Relaxed structures from a DFT study of S on Si's site next to interstitial Cl in Si (Fd-3m)

They can include metastable forms and reference structures, such as a clean host or a free molecule. Learned potentials proposed many of the starting structures, and made any amorphous part.

A periodic cell (ClSSi215, net moment 1 μB), relaxed in HSE06:
217
Lattice="16.3327 0 0 0 0 16.3327 0 -16.3327 0" pbc="T T T"
Si 11.574 -15.654 0.672
Si 0.686 -15.646 0.687
Si 6.126 -15.645 0.682
Si 3.42 -12.922 0.701
Si 8.855 -12.928 0.686
Si 14.294 -12.932 0.681
Si 0.69 -10.175 0.716
Si 6.131 -10.202 0.686
Si 11.568 -10.215 0.682
Si 3.408 -7.469 0.689
Si 8.847 -7.484 0.68
Si 14.285 -7.481 0.672
Si 0.676 -4.759 0.675
Si 6.126 -4.756 0.681
Si 11.562 -4.757 0.667
Si 3.401 -2.034 0.676
Si 8.853 -2.035 0.666
Si 14.29 -2.041 0.679
Si 10.21 -14.296 2.038
Si 15.651 -14.292 2.046
Si 7.489 -11.569 2.044
Si 12.924 -11.582 2.039
Si 10.205 -8.85 2.038
Si 4.763 -8.844 2.044
Si 15.645 -8.829 2.035
Si 2.039 -6.113 2.042
Si 7.483 -6.124 2.038
Si 12.919 -6.122 2.026
Si 4.764 -3.395 2.036
Si 10.202 -3.402 2.031
Si 15.649 -3.403 2.039
Si 2.042 -0.678 2.044
Si 7.475 -0.681 2.031
Si 12.927 -0.683 2.04
Si 4.772 -14.29 2.057
Si 2.044 -11.568 2.053
Si 8.826 -15.652 3.382
Si 14.286 -15.655 3.403
Si 3.398 -15.65 3.411
Si 0.678 -12.929 3.407
Si 6.13 -12.928 3.411
Si 11.571 -12.944 3.406
Si 3.406 -10.208 3.408
Si 8.849 -10.211 3.404
Si 14.285 -10.199 3.373
Si 0.683 -7.499 3.383
Si 6.124 -7.484 3.402
Si 11.562 -7.484 3.393
Si 3.407 -4.751 3.397
Si 8.84 -4.76 3.395
Si 14.282 -4.772 3.388
Si 0.679 -2.042 3.4
Si 6.11 -2.035 3.408
Si 11.559 -2.045 3.395
Si 15.648 -11.539 4.732
Si 12.917 -8.862 4.743
Si 15.634 -6.173 4.716
Si 10.175 -0.682 4.731
Si 2.034 -14.295 4.775
Si 7.483 -14.296 4.766
Si 12.93 -14.301 4.774
Si 4.762 -11.572 4.768
Si 10.206 -11.582 4.761
Si 7.483 -8.85 4.761
Si 2.042 -8.847 4.76
Si 4.759 -6.121 4.757
Si 10.199 -6.125 4.754
Si 2.042 -3.4 4.759
Si 7.476 -3.402 4.757
Si 12.92 -3.416 4.752
Si 4.738 -0.683 4.786
Si 15.644 -0.69 4.762
Si 0.696 -4.847 6.031
Si 0.659 -15.656 6.131
Si 6.117 -15.654 6.13
Si 11.542 -15.68 6.098
Si 3.397 -12.932 6.131
Si 8.851 -12.944 6.127
Si 14.293 -12.892 6.091
Si 0.681 -10.209 6.117
Si 6.127 -10.215 6.124
Si 11.561 -10.214 6.117
Si 3.41 -7.492 6.117
Si 8.837 -7.484 6.118
Si 14.283 -7.518 6.1
Si 6.111 -4.757 6.118
Si 11.565 -4.781 6.121
Si 14.306 -2.084 6.109
Si 8.84 -2.045 6.115
Si 3.356 -2.028 6.169
Si 15.665 -14.223 7.439
Si 15.648 -3.561 7.38
Si 12.874 -0.754 7.429
Si 4.753 -14.295 7.495
Si 10.218 -14.301 7.486
Si 2.041 -11.566 7.489
Si 7.483 -11.582 7.48
Si 12.926 -11.567 7.481
Si 10.187 -8.862 7.473
Si 15.65 -8.856 7.477
Si 4.768 -8.848 7.478
Si 12.908 -6.186 7.463
Si 2.041 -6.141 7.469
Si 7.47 -6.122 7.475
Si 4.752 -3.396 7.488
Si 10.196 -3.416 7.475
Si 7.485 -0.683 7.482
Si 1.972 -0.662 7.559
Si 13.925 -15.331 8.481
Si 8.847 -15.655 8.842
Si 6.125 -12.932 8.85
Si 11.536 -12.892 8.849
Si 3.409 -10.199 8.843
Si 8.817 -10.199 8.84
Si 14.289 -10.211 8.844
Si 0.679 -7.495 8.837
Si 6.117 -7.481 8.841
Si 11.545 -7.518 8.838
Si 3.404 -4.778 8.835
Si 8.832 -4.772 8.838
Si 14.256 -4.83 8.812
Si 0.679 -2.259 8.769
Si 6.123 -2.041 8.845
Si 3.394 -15.64 8.884
Si 0.7 -12.92 8.876
Si 11.554 -2.084 8.861
S 15.027 -1.902 9.582
Si 7.491 -14.292 10.207
Si 12.883 -14.223 10.221
Si 15.66 -11.556 10.216
Si 4.827 -11.501 10.202
Si 10.176 -11.539 10.203
Si 12.922 -8.856 10.205
Si 2.046 -8.843 10.205
Si 7.48 -8.829 10.201
Si 10.16 -6.173 10.19
Si 4.762 -6.126 10.204
Si 15.636 -6.148 10.192
Si 12.824 -3.561 10.204
Si 2.055 -3.448 10.233
Si 7.483 -3.403 10.205
Si 4.772 -0.676 10.212
Si 10.206 -0.69 10.2
Si 2.204 -14.131 10.253
Cl 15.866 -15.737 10.421
Si 11.575 -15.656 11.547
Si 6.131 -15.646 11.574
Si 8.851 -12.929 11.566
Si 14.32 -12.92 11.588
Si 3.52 -12.808 11.611
Si 0.688 -10.195 11.576
Si 6.16 -10.175 11.579
Si 11.562 -10.209 11.57
Si 3.41 -7.489 11.569
Si 8.827 -7.499 11.571
Si 14.281 -7.495 11.568
Si 0.677 -4.808 11.565
Si 6.119 -4.759 11.565
Si 11.475 -4.847 11.584
Si 14.214 -2.259 11.567
Si 3.402 -2.035 11.56
Si 8.844 -2.042 11.567
Si 0.971 -15.269 11.859
Si 4.791 -14.272 12.944
Si 10.219 -14.295 12.922
Si 7.497 -11.568 12.932
Si 12.933 -11.566 12.929
Si 4.781 -8.831 12.936
Si 10.205 -8.847 12.93
Si 15.649 -8.843 12.935
Si 2.046 -6.141 12.935
Si 7.487 -6.113 12.928
Si 12.913 -6.141 12.929
Si 4.758 -3.397 12.929
Si 10.203 -3.4 12.93
Si 15.677 -3.448 12.943
Si 7.489 -0.678 12.931
Si 13.003 -0.662 12.86
Si 2.067 -11.521 12.955
Si 2.069 -0.684 12.957
Si 15.697 -14.131 13.092
Si 11.613 -2.028 14.244
Si 3.418 -15.629 14.307
Si 8.855 -15.65 14.287
Si 14.328 -15.64 14.283
Si 6.146 -12.922 14.309
Si 11.575 -12.932 14.286
Si 3.424 -10.175 14.312
Si 8.852 -10.208 14.294
Si 14.287 -10.199 14.297
Si 0.68 -7.489 14.298
Si 6.133 -7.469 14.296
Si 11.561 -7.492 14.298
Si 3.399 -4.762 14.288
Si 8.842 -4.751 14.295
Si 14.279 -4.778 14.292
Si 0.672 -2.035 14.29
Si 6.12 -2.034 14.29
Si 0.722 -12.807 14.408
Si 12.939 -14.295 15.641
Si 10.201 -6.121 15.647
Si 2.04 -3.397 15.646
Si 12.932 -3.396 15.64
Si 10.23 -0.683 15.626
Si 2.056 -14.272 15.679
Si 7.501 -14.29 15.66
Si 4.773 -11.563 15.661
Si 10.212 -11.572 15.65
Si 15.646 -11.501 15.715
Si 2.048 -8.831 15.67
Si 7.488 -8.844 15.652
Si 12.922 -8.848 15.656
Si 4.766 -6.114 15.654
Si 15.649 -6.126 15.65
Si 7.48 -3.395 15.652
Si 4.769 -0.669 15.658
Si 15.656 -0.676 15.66

A periodic cell (ClSSi215, charge +1), relaxed in HSE06:
217
Lattice="16.3327 0 0 0 0 16.3327 0 -16.3327 0" pbc="T T T"
Si 0.688 -15.654 0.693
Si 11.569 -15.651 0.676
Si 6.139 -15.648 0.697
Si 3.4 -12.93 0.683
Si 8.836 -12.921 0.662
Si 14.292 -12.928 0.675
Si 0.68 -10.225 0.677
Si 6.123 -10.208 0.679
Si 11.561 -10.197 0.662
Si 3.406 -7.494 0.692
Si 8.849 -7.482 0.68
Si 14.288 -7.492 0.69
Si 0.69 -4.782 0.714
Si 6.134 -4.765 0.692
Si 11.57 -4.756 0.685
Si 3.423 -2.049 0.713
Si 8.867 -2.038 0.68
Si 14.295 -2.046 0.694
Si 4.754 -14.295 2.046
Si 10.19 -14.283 2.016
Si 15.652 -14.286 2.039
Si 2.043 -11.574 2.045
Si 7.48 -11.567 2.037
Si 12.925 -11.55 2.016
Si 4.766 -8.85 2.048
Si 10.208 -8.839 2.037
Si 15.661 -8.827 2.025
Si 7.492 -6.125 2.049
Si 12.936 -6.112 2.045
Si 10.216 -3.399 2.049
Si 7.479 -0.685 2.036
Si 12.928 -0.677 2.041
Si 2.053 -6.134 2.068
Si 4.776 -3.41 2.068
Si 15.657 -3.405 2.055
Si 2.046 -0.683 2.055
Si 14.275 -10.151 3.349
Si 3.394 -15.65 3.419
Si 8.81 -15.635 3.367
Si 14.281 -15.639 3.394
Si 0.675 -12.926 3.403
Si 6.108 -12.922 3.396
Si 11.542 -12.902 3.36
Si 3.396 -10.206 3.404
Si 8.836 -10.195 3.393
Si 0.68 -7.48 3.423
Si 6.123 -7.481 3.406
Si 11.561 -7.464 3.395
Si 3.405 -4.763 3.426
Si 8.847 -4.753 3.405
Si 14.293 -4.753 3.419
Si 0.68 -2.038 3.414
Si 6.122 -2.037 3.425
Si 11.572 -2.033 3.409
Si 12.899 -14.254 4.709
Si 15.654 -11.475 4.673
Si 12.925 -8.818 4.748
Si 10.145 -0.673 4.701
Si 2.025 -14.294 4.782
Si 7.462 -14.284 4.751
Si 4.751 -11.567 4.765
Si 10.194 -11.552 4.75
Si 2.043 -8.847 4.772
Si 7.48 -8.839 4.765
Si 4.768 -6.124 4.777
Si 10.207 -6.108 4.765
Si 15.656 -6.102 4.79
Si 2.037 -3.394 4.783
Si 7.491 -3.398 4.774
Si 12.939 -3.386 4.784
Si 4.743 -0.68 4.79
Si 15.643 -0.667 4.757
Si 11.455 -15.598 6.009
Si 14.232 -12.767 5.965
Si 0.626 -15.633 6.144
Si 6.119 -15.65 6.128
Si 3.393 -12.932 6.13
Si 8.81 -12.904 6.102
Si 0.675 -10.205 6.124
Si 6.108 -10.198 6.12
Si 11.542 -10.162 6.1
Si 3.4 -7.485 6.128
Si 8.836 -7.464 6.119
Si 14.292 -7.477 6.126
Si 6.126 -4.754 6.129
Si 11.574 -4.753 6.131
Si 8.851 -2.031 6.128
Si 14.287 -1.994 6.144
Si 0.682 -4.729 6.169
Si 3.367 -2.035 6.169
Si 15.576 -14.085 7.283
Si 12.778 -0.627 7.339
Si 4.76 -14.29 7.488
Si 10.16 -14.26 7.458
Si 2.025 -11.584 7.492
Si 7.462 -11.553 7.482
Si 12.899 -11.512 7.452
Si 4.754 -8.848 7.493
Si 10.19 -8.818 7.481
Si 15.652 -8.841 7.484
Si 2.046 -6.128 7.498
Si 7.486 -6.112 7.493
Si 12.93 -6.122 7.487
Si 4.767 -3.401 7.497
Si 10.224 -3.388 7.494
Si 7.483 -0.677 7.486
Si 15.631 -3.361 7.551
Si 1.993 -0.654 7.55
Si 13.855 -15.189 8.386
Si 8.839 -15.641 8.839
Si 0.626 -12.946 8.831
Si 6.119 -12.93 8.848
Si 11.455 -12.811 8.796
Si 3.394 -10.221 8.848
Si 8.81 -10.169 8.833
Si 14.281 -10.197 8.837
Si 6.139 -7.499 8.846
Si 11.569 -7.478 8.848
Si 3.484 -4.842 8.845
Si 8.86 -4.754 8.85
Si 11.583 -1.997 8.844
Si 3.421 -15.663 8.861
Si 0.688 -7.495 8.852
Si 14.304 -4.786 8.861
Si 0.825 -2.188 8.947
Si 6.134 -2.045 8.853
Cl 15.24 -16.259 9.454
Si 1.993 -14.352 10.185
Si 7.483 -14.288 10.208
Si 12.778 -14.142 10.157
Si 4.743 -11.592 10.211
Si 15.643 -11.559 10.197
Si 10.145 -11.503 10.203
Si 2.046 -8.857 10.214
Si 7.479 -8.839 10.216
Si 12.928 -8.843 10.208
Si 4.81 -6.17 10.231
Si 10.232 -6.103 10.212
Si 15.669 -6.143 10.226
Si 7.496 -3.406 10.214
Si 12.99 -3.362 10.185
Si 4.78 -0.695 10.226
Si 10.198 -0.671 10.202
Si 2.182 -3.544 10.266
S 0.159 -1.557 11.088
Si 11.583 -15.646 11.528
Si 14.287 -12.946 11.525
Si 6.134 -15.655 11.576
Si 3.367 -12.971 11.565
Si 8.851 -12.93 11.562
Si 0.68 -10.216 11.569
Si 6.122 -10.227 11.567
Si 11.572 -10.211 11.564
Si 3.423 -7.515 11.579
Si 8.867 -7.483 11.569
Si 14.295 -7.496 11.577
Si 0.715 -4.827 11.61
Si 6.156 -4.783 11.581
Si 11.61 -4.73 11.571
Si 3.466 -2.079 11.609
Si 8.854 -2.04 11.571
Si 0.825 -15.749 11.719
Si 14.374 -2.185 11.716
Si 15.631 -14.353 12.892
Si 4.767 -14.299 12.932
Si 10.224 -14.296 12.918
Si 2.037 -11.585 12.925
Si 7.491 -11.576 12.928
Si 12.939 -11.586 12.917
Si 4.776 -8.87 12.941
Si 10.216 -8.852 12.93
Si 15.657 -8.857 12.935
Si 7.511 -6.136 12.942
Si 12.939 -6.129 12.935
Si 10.224 -3.396 12.927
Si 7.496 -0.684 12.936
Si 12.99 -0.654 12.893
Si 2.073 -6.173 12.963
Si 4.813 -3.433 12.964
Si 15.699 -3.542 13.073
Si 2.182 -0.736 13.075
Si 8.86 -15.652 14.285
Si 14.304 -15.663 14.317
Si 0.682 -12.971 14.259
Si 6.126 -12.931 14.284
Si 11.574 -12.933 14.284
Si 3.405 -10.228 14.293
Si 8.847 -10.207 14.283
Si 14.293 -10.221 14.284
Si 0.69 -7.516 14.313
Si 6.134 -7.494 14.296
Si 11.57 -7.487 14.286
Si 3.42 -4.781 14.311
Si 8.868 -4.765 14.296
Si 6.156 -2.05 14.314
Si 11.61 -2.04 14.261
Si 3.484 -15.647 14.373
Si 14.285 -4.844 14.374
Si 0.716 -2.08 14.358
Si 7.486 -14.295 15.643
Si 10.207 -11.567 15.639
Si 15.656 -11.592 15.632
Si 12.936 -8.847 15.643
Si 10.232 -0.682 15.634
Si 2.047 -14.3 15.659
Si 12.93 -14.289 15.653
Si 4.768 -11.579 15.654
Si 2.053 -8.87 15.665
Si 7.492 -8.851 15.655
Si 15.675 -6.166 15.697
Si 4.778 -6.137 15.668
Si 10.221 -6.126 15.657
Si 2.073 -3.433 15.704
Si 7.511 -3.411 15.667
Si 12.939 -3.404 15.66
Si 4.81 -0.7 15.7
Si 15.669 -0.696 15.674

A periodic cell (ClSSi215, net moment 1 μB), relaxed in HSE06:
217
Lattice="16.3327 0 0 0 0 16.3327 0 -16.3327 0" pbc="T T T"
Si 0.685 -15.656 0.687
Si 11.57 -15.651 0.673
Si 6.138 -15.649 0.692
Si 3.395 -12.933 0.679
Si 8.838 -12.923 0.66
Si 14.291 -12.93 0.673
Si 0.677 -10.226 0.677
Si 6.122 -10.209 0.676
Si 11.562 -10.198 0.66
Si 3.405 -7.494 0.688
Si 8.849 -7.482 0.676
Si 14.289 -7.498 0.692
Si 0.69 -4.782 0.71
Si 6.134 -4.765 0.688
Si 11.573 -4.755 0.679
Si 3.422 -2.05 0.71
Si 8.866 -2.038 0.677
Si 14.296 -2.045 0.687
Si 4.753 -14.297 2.041
Si 10.192 -14.286 2.014
Si 15.651 -14.289 2.036
Si 2.04 -11.577 2.044
Si 7.48 -11.569 2.034
Si 12.926 -11.552 2.014
Si 4.765 -8.852 2.046
Si 10.208 -8.84 2.034
Si 15.66 -8.836 2.03
Si 7.491 -6.125 2.046
Si 12.937 -6.113 2.041
Si 10.217 -3.4 2.044
Si 7.476 -0.688 2.03
Si 12.929 -0.678 2.036
Si 2.051 -6.135 2.065
Si 4.775 -3.411 2.065
Si 15.657 -3.405 2.051
Si 2.045 -0.684 2.051
Si 3.394 -15.652 3.414
Si 8.804 -15.636 3.358
Si 14.282 -15.642 3.393
Si 0.674 -12.931 3.403
Si 6.105 -12.923 3.392
Si 11.544 -12.905 3.36
Si 3.394 -10.208 3.402
Si 8.836 -10.197 3.391
Si 14.276 -10.164 3.358
Si 0.677 -7.483 3.42
Si 6.122 -7.482 3.403
Si 11.562 -7.465 3.392
Si 3.402 -4.763 3.424
Si 8.847 -4.754 3.402
Si 14.292 -4.755 3.414
Si 0.679 -2.039 3.41
Si 6.123 -2.038 3.42
Si 11.571 -2.034 3.403
Si 7.46 -14.286 4.746
Si 12.899 -14.259 4.712
Si 10.194 -11.555 4.749
Si 15.649 -11.495 4.69
Si 12.926 -8.82 4.746
Si 10.136 -0.677 4.69
Si 2.026 -14.3 4.78
Si 4.748 -11.568 4.763
Si 2.04 -8.85 4.771
Si 7.48 -8.84 4.763
Si 4.765 -6.125 4.775
Si 10.208 -6.109 4.763
Si 15.656 -6.104 4.785
Si 2.035 -3.395 4.783
Si 7.49 -3.4 4.771
Si 12.94 -3.386 4.78
Si 4.744 -0.683 4.785
Si 15.643 -0.67 4.757
Si 11.44 -15.6 5.995
Si 14.24 -12.8 5.994
Si 6.118 -15.651 6.124
Si 0.635 -15.642 6.144
Si 3.392 -12.935 6.129
Si 8.806 -12.905 6.099
Si 0.674 -10.209 6.126
Si 6.105 -10.198 6.117
Si 11.544 -10.166 6.099
Si 3.395 -7.485 6.127
Si 8.838 -7.465 6.117
Si 14.291 -7.478 6.124
Si 6.125 -4.755 6.127
Si 11.575 -4.752 6.129
Si 8.849 -2.034 6.126
Si 14.282 -1.995 6.144
Si 0.675 -4.727 6.168
Si 3.367 -2.035 6.168
Si 15.595 -14.124 7.318
Si 12.764 -0.623 7.318
Si 4.761 -14.292 7.486
Si 10.157 -14.259 7.454
Si 2.026 -11.586 7.494
Si 7.46 -11.552 7.48
Si 12.899 -11.518 7.453
Si 4.753 -8.847 7.491
Si 10.192 -8.82 7.48
Si 15.651 -8.842 7.483
Si 2.043 -6.125 7.496
Si 7.487 -6.113 7.491
Si 12.932 -6.121 7.486
Si 4.764 -3.403 7.496
Si 10.226 -3.386 7.494
Si 15.633 -3.357 7.548
Si 1.997 -0.661 7.548
Si 7.482 -0.678 7.483
Si 13.83 -15.19 8.385
Si 8.839 -15.642 8.836
Si 0.635 -12.949 8.836
Si 6.118 -12.93 8.845
Si 11.439 -12.8 8.794
Si 3.394 -10.22 8.847
Si 8.804 -10.164 8.831
Si 14.281 -10.199 8.836
Si 6.138 -7.498 8.843
Si 11.569 -7.478 8.845
Si 3.48 -4.84 8.845
Si 8.86 -4.755 8.847
Si 11.589 -1.996 8.837
Si 3.417 -15.661 8.855
Si 0.685 -7.493 8.85
Si 14.301 -4.777 8.855
Si 0.832 -2.192 8.924
Si 6.133 -2.045 8.85
Cl 15.01 -0.035 9.569
Si 12.762 -14.123 10.15
Si 1.997 -14.353 10.188
Si 7.482 -14.289 10.205
Si 4.744 -11.591 10.21
Si 15.643 -11.563 10.197
Si 10.135 -11.495 10.204
Si 2.045 -8.857 10.211
Si 7.475 -8.836 10.214
Si 12.929 -8.842 10.205
Si 4.809 -6.169 10.227
Si 10.231 -6.104 10.21
Si 15.668 -6.136 10.222
Si 7.497 -3.405 10.211
Si 12.993 -3.357 10.188
Si 4.776 -0.695 10.222
Si 10.203 -0.67 10.197
Si 2.178 -3.538 10.257
S 0.178 -1.539 11.065
Si 11.589 -15.642 11.522
Si 14.282 -12.949 11.522
Si 6.133 -15.656 11.572
Si 3.367 -12.973 11.562
Si 8.849 -12.931 11.561
Si 0.679 -10.216 11.566
Si 6.122 -10.226 11.564
Si 11.571 -10.209 11.561
Si 3.422 -7.516 11.577
Si 8.866 -7.483 11.564
Si 14.296 -7.493 11.572
Si 0.719 -4.82 11.606
Si 6.156 -4.782 11.577
Si 11.613 -4.727 11.562
Si 3.46 -2.079 11.606
Si 8.856 -2.039 11.566
Si 0.832 -15.73 11.719
Si 14.369 -2.192 11.719
Si 15.633 -14.353 12.884
Si 4.764 -14.301 12.93
Si 10.226 -14.3 12.913
Si 2.035 -11.589 12.922
Si 7.49 -11.577 12.927
Si 12.939 -11.586 12.913
Si 4.775 -8.871 12.938
Si 15.657 -8.857 12.932
Si 10.217 -8.85 12.927
Si 7.511 -6.135 12.938
Si 12.941 -6.125 12.93
Si 10.229 -3.395 12.922
Si 7.497 -0.684 12.932
Si 12.993 -0.661 12.884
Si 2.071 -6.172 12.958
Si 4.812 -3.431 12.958
Si 15.703 -3.538 13.065
Si 2.178 -0.73 13.065
Si 8.86 -15.652 14.282
Si 14.301 -15.661 14.304
Si 0.675 -12.973 14.254
Si 6.125 -12.933 14.282
Si 11.575 -12.935 14.279
Si 3.402 -10.23 14.289
Si 8.847 -10.208 14.281
Si 14.292 -10.22 14.282
Si 0.69 -7.516 14.309
Si 6.134 -7.494 14.292
Si 11.573 -7.485 14.282
Si 3.419 -4.779 14.306
Si 8.87 -4.763 14.289
Si 0.719 -2.08 14.347
Si 6.156 -2.05 14.309
Si 11.613 -2.035 14.254
Si 3.48 -15.651 14.367
Si 14.291 -4.84 14.367
Si 7.487 -14.297 15.64
Si 12.932 -14.292 15.648
Si 10.208 -11.568 15.635
Si 15.656 -11.591 15.631
Si 12.937 -8.847 15.64
Si 10.231 -0.683 15.631
Si 2.043 -14.301 15.652
Si 4.765 -11.581 15.652
Si 2.051 -8.871 15.662
Si 7.491 -8.852 15.652
Si 15.673 -6.169 15.696
Si 4.777 -6.137 15.664
Si 10.221 -6.125 15.652
Si 2.071 -3.431 15.699
Si 7.511 -3.411 15.662
Si 12.941 -3.403 15.651
Si 4.809 -0.701 15.696
Si 15.668 -0.695 15.663

A periodic cell (ClSSi215, charge +1), relaxed in HSE06:
217
Lattice="16.3327 0 0 0 0 16.3327 0 -16.3327 0" pbc="T T T"
Si 11.575 -15.652 0.667
Si 0.689 -15.641 0.688
Si 6.161 -15.635 0.718
Si 3.426 -12.905 0.718
Si 8.866 -12.922 0.691
Si 14.298 -12.931 0.676
Si 0.695 -10.169 0.717
Si 6.134 -10.196 0.691
Si 11.577 -10.208 0.681
Si 3.408 -7.464 0.691
Si 8.848 -7.482 0.679
Si 14.292 -7.483 0.66
Si 0.678 -4.755 0.667
Si 6.122 -4.753 0.681
Si 11.565 -4.765 0.659
Si 3.4 -2.032 0.676
Si 8.847 -2.038 0.66
Si 14.289 -2.041 0.674
Si 10.218 -14.296 2.041
Si 15.652 -14.288 2.045
Si 7.49 -11.567 2.047
Si 12.932 -11.576 2.037
Si 10.205 -8.851 2.035
Si 4.763 -8.84 2.047
Si 15.644 -8.839 2.048
Si 2.034 -6.113 2.041
Si 7.479 -6.125 2.035
Si 12.918 -6.137 2.016
Si 4.754 -3.398 2.037
Si 10.193 -3.412 2.016
Si 15.646 -3.406 2.032
Si 2.042 -0.678 2.045
Si 7.491 -0.686 2.048
Si 12.924 -0.684 2.032
Si 4.777 -14.285 2.065
Si 2.045 -11.554 2.065
Si 3.4 -15.65 3.409
Si 14.284 -15.656 3.393
Si 8.831 -15.648 3.388
Si 0.68 -12.93 3.409
Si 6.132 -12.922 3.42
Si 11.576 -12.932 3.401
Si 3.408 -10.198 3.42
Si 8.848 -10.208 3.405
Si 14.293 -10.227 3.406
Si 0.682 -7.5 3.388
Si 6.122 -7.482 3.405
Si 11.565 -7.495 3.393
Si 3.398 -4.754 3.401
Si 8.835 -4.765 3.393
Si 14.28 -4.784 3.372
Si 11.547 -2.05 3.372
Si 0.674 -2.046 3.393
Si 6.103 -2.037 3.406
Si 15.629 -6.17 4.717
Si 10.192 -6.138 4.749
Si 12.896 -3.434 4.714
Si 10.16 -0.701 4.717
Si 15.635 -0.695 4.748
Si 2.04 -14.29 4.768
Si 7.482 -14.295 4.773
Si 12.929 -14.3 4.76
Si 4.763 -11.567 4.777
Si 10.206 -11.58 4.759
Si 15.65 -11.593 4.785
Si 7.479 -8.851 4.761
Si 12.919 -8.87 4.751
Si 2.035 -8.848 4.773
Si 4.75 -6.124 4.759
Si 2.03 -3.402 4.76
Si 7.46 -3.411 4.751
Si 4.737 -0.68 4.785
Si 11.488 -15.647 6.043
Si 0.683 -4.842 6.043
Si 0.667 -15.663 6.107
Si 6.109 -15.65 6.134
Si 3.398 -12.932 6.134
Si 8.845 -12.931 6.128
Si 0.68 -10.221 6.134
Si 6.123 -10.207 6.131
Si 11.567 -10.228 6.122
Si 3.399 -7.485 6.128
Si 8.836 -7.494 6.121
Si 14.281 -7.515 6.105
Si 6.102 -4.763 6.122
Si 11.549 -4.781 6.107
Si 14.251 -2.079 6.061
Si 8.815 -2.049 6.105
Si 14.295 -12.972 6.161
Si 3.358 -2.035 6.161
Si 15.594 -3.545 7.346
Si 12.785 -0.736 7.346
Si 15.676 -14.353 7.535
Si 4.745 -14.295 7.503
Si 10.201 -14.3 7.481
Si 2.035 -11.585 7.503
Si 7.483 -11.575 7.484
Si 12.936 -11.585 7.49
Si 10.196 -8.87 7.474
Si 15.647 -8.858 7.481
Si 4.755 -8.847 7.484
Si 12.897 -6.174 7.455
Si 2.03 -6.129 7.481
Si 7.46 -6.134 7.474
Si 4.745 -3.395 7.49
Si 10.156 -3.433 7.455
Si 1.977 -0.654 7.535
Si 7.472 -0.683 7.481
Si 14.142 -15.749 8.703
Si 0.581 -2.188 8.703
Si 8.835 -15.655 8.84
Si 11.601 -12.972 8.845
Si 8.85 -10.226 8.847
Si 14.292 -10.216 8.848
Si 0.675 -7.495 8.84
Si 6.104 -7.48 8.847
Si 11.548 -7.516 8.838
Si 8.814 -4.782 8.838
Si 14.25 -4.828 8.812
Si 3.358 -4.729 8.845
Si 11.502 -2.08 8.812
Si 6.114 -2.038 8.848
Si 3.384 -15.633 8.902
Si 0.697 -12.946 8.902
Si 6.125 -12.927 8.852
Si 3.403 -10.205 8.852
S 14.773 -1.557 9.369
Si 12.969 -14.354 10.229
Si 7.488 -14.287 10.208
Si 10.228 -11.593 10.204
Si 15.663 -11.56 10.217
Si 4.854 -11.476 10.206
Si 12.925 -8.858 10.203
Si 2.044 -8.842 10.208
Si 7.503 -8.827 10.199
Si 10.163 -6.167 10.185
Si 4.737 -6.102 10.204
Si 15.634 -6.143 10.191
Si 12.787 -3.543 10.161
Si 1.976 -3.361 10.229
Si 7.472 -3.405 10.203
Si 4.77 -0.667 10.217
Si 10.187 -0.696 10.191
Si 2.245 -14.085 10.284
Cl 0.074 -16.256 10.617
Si 14.144 -2.186 11.486
Si 11.544 -15.663 11.556
Si 6.133 -15.639 11.579
Si 8.852 -12.929 11.568
Si 14.335 -12.947 11.573
Si 3.563 -12.767 11.628
Si 0.691 -10.197 11.579
Si 6.178 -10.152 11.585
Si 11.576 -10.221 11.567
Si 3.401 -7.478 11.568
Si 8.837 -7.493 11.572
Si 14.284 -7.496 11.565
Si 0.667 -4.786 11.556
Si 6.109 -4.754 11.567
Si 11.486 -4.844 11.576
Si 3.383 -1.995 11.573
Si 8.834 -2.046 11.565
Si 1.141 -15.189 12.005
Si 10.208 -14.29 12.93
Si 7.512 -11.55 12.935
Si 12.944 -11.587 12.921
Si 4.78 -8.818 12.935
Si 10.218 -8.847 12.924
Si 15.653 -8.843 12.932
Si 2.04 -6.123 12.93
Si 7.483 -6.112 12.924
Si 12.926 -6.13 12.921
Si 4.743 -3.386 12.921
Si 10.2 -3.405 12.921
Si 15.675 -3.363 12.87
Si 7.487 -0.678 12.932
Si 12.967 -0.655 12.871
Si 4.818 -14.254 12.961
Si 2.076 -11.512 12.961
Si 15.703 -14.142 13.082
Si 2.188 -0.627 13.082
Si 8.851 -15.651 14.291
Si 14.332 -15.646 14.277
Si 6.167 -12.903 14.319
Si 11.577 -12.933 14.286
Si 3.427 -10.163 14.318
Si 8.866 -10.197 14.299
Si 14.297 -10.211 14.288
Si 0.679 -7.479 14.291
Si 6.133 -7.464 14.299
Si 11.574 -7.488 14.29
Si 3.397 -4.753 14.286
Si 8.842 -4.756 14.29
Si 14.289 -4.73 14.25
Si 0.684 -1.998 14.277
Si 6.119 -2.033 14.288
Si 11.6 -2.041 14.25
Si 3.518 -15.599 14.405
Si 0.731 -12.812 14.405
Si 12.942 -14.297 15.636
Si 12.931 -8.852 15.644
Si 10.203 -6.127 15.64
Si 15.648 -6.103 15.628
Si 2.034 -3.388 15.636
Si 7.478 -3.399 15.644
Si 12.933 -3.397 15.636
Si 10.227 -0.682 15.628
Si 2.07 -14.26 15.7
Si 7.512 -14.284 15.67
Si 4.777 -11.553 15.666
Si 10.222 -11.567 15.653
Si 15.657 -11.503 15.715
Si 2.046 -8.818 15.67
Si 7.49 -8.84 15.652
Si 4.763 -6.108 15.653
Si 4.827 -0.673 15.715
Si 15.658 -0.672 15.662
